Relaxed crystal structures

OsVO4 (I41md), relaxed in r2SCAN+U:
{"group": "I4_1md", "cell": {"a": 6.599, "c": 5.708}, "sites": [["Os", "4a", 0, 0, 0], ["V", "4a", 0, 0, 0.4624], ["O", "8b", 0, 0.3002, 0.994], ["O", "8b", 0, 0.2865, 0.4895]]}

Cu2V2O7 (Fdd2), relaxed in r2SCANh:
{"group": "Fdd2", "cell": {"a": 20.493, "b": 8.58, "c": 6.365}, "sites": [["Cu", "16b", 0.1646, 0.3691, 0.75], ["V", "16b", 0.1998, 0.4037, 0.231], ["O", "16b", 0.2477, 0.5549, 0.2709], ["O", "16b", 0.1442, 0.4415, 0.0292], ["O", "16b", 0.162, 0.348, 0.4527], ["O", "8a", 0.25, 0.25, 0.1481]]}
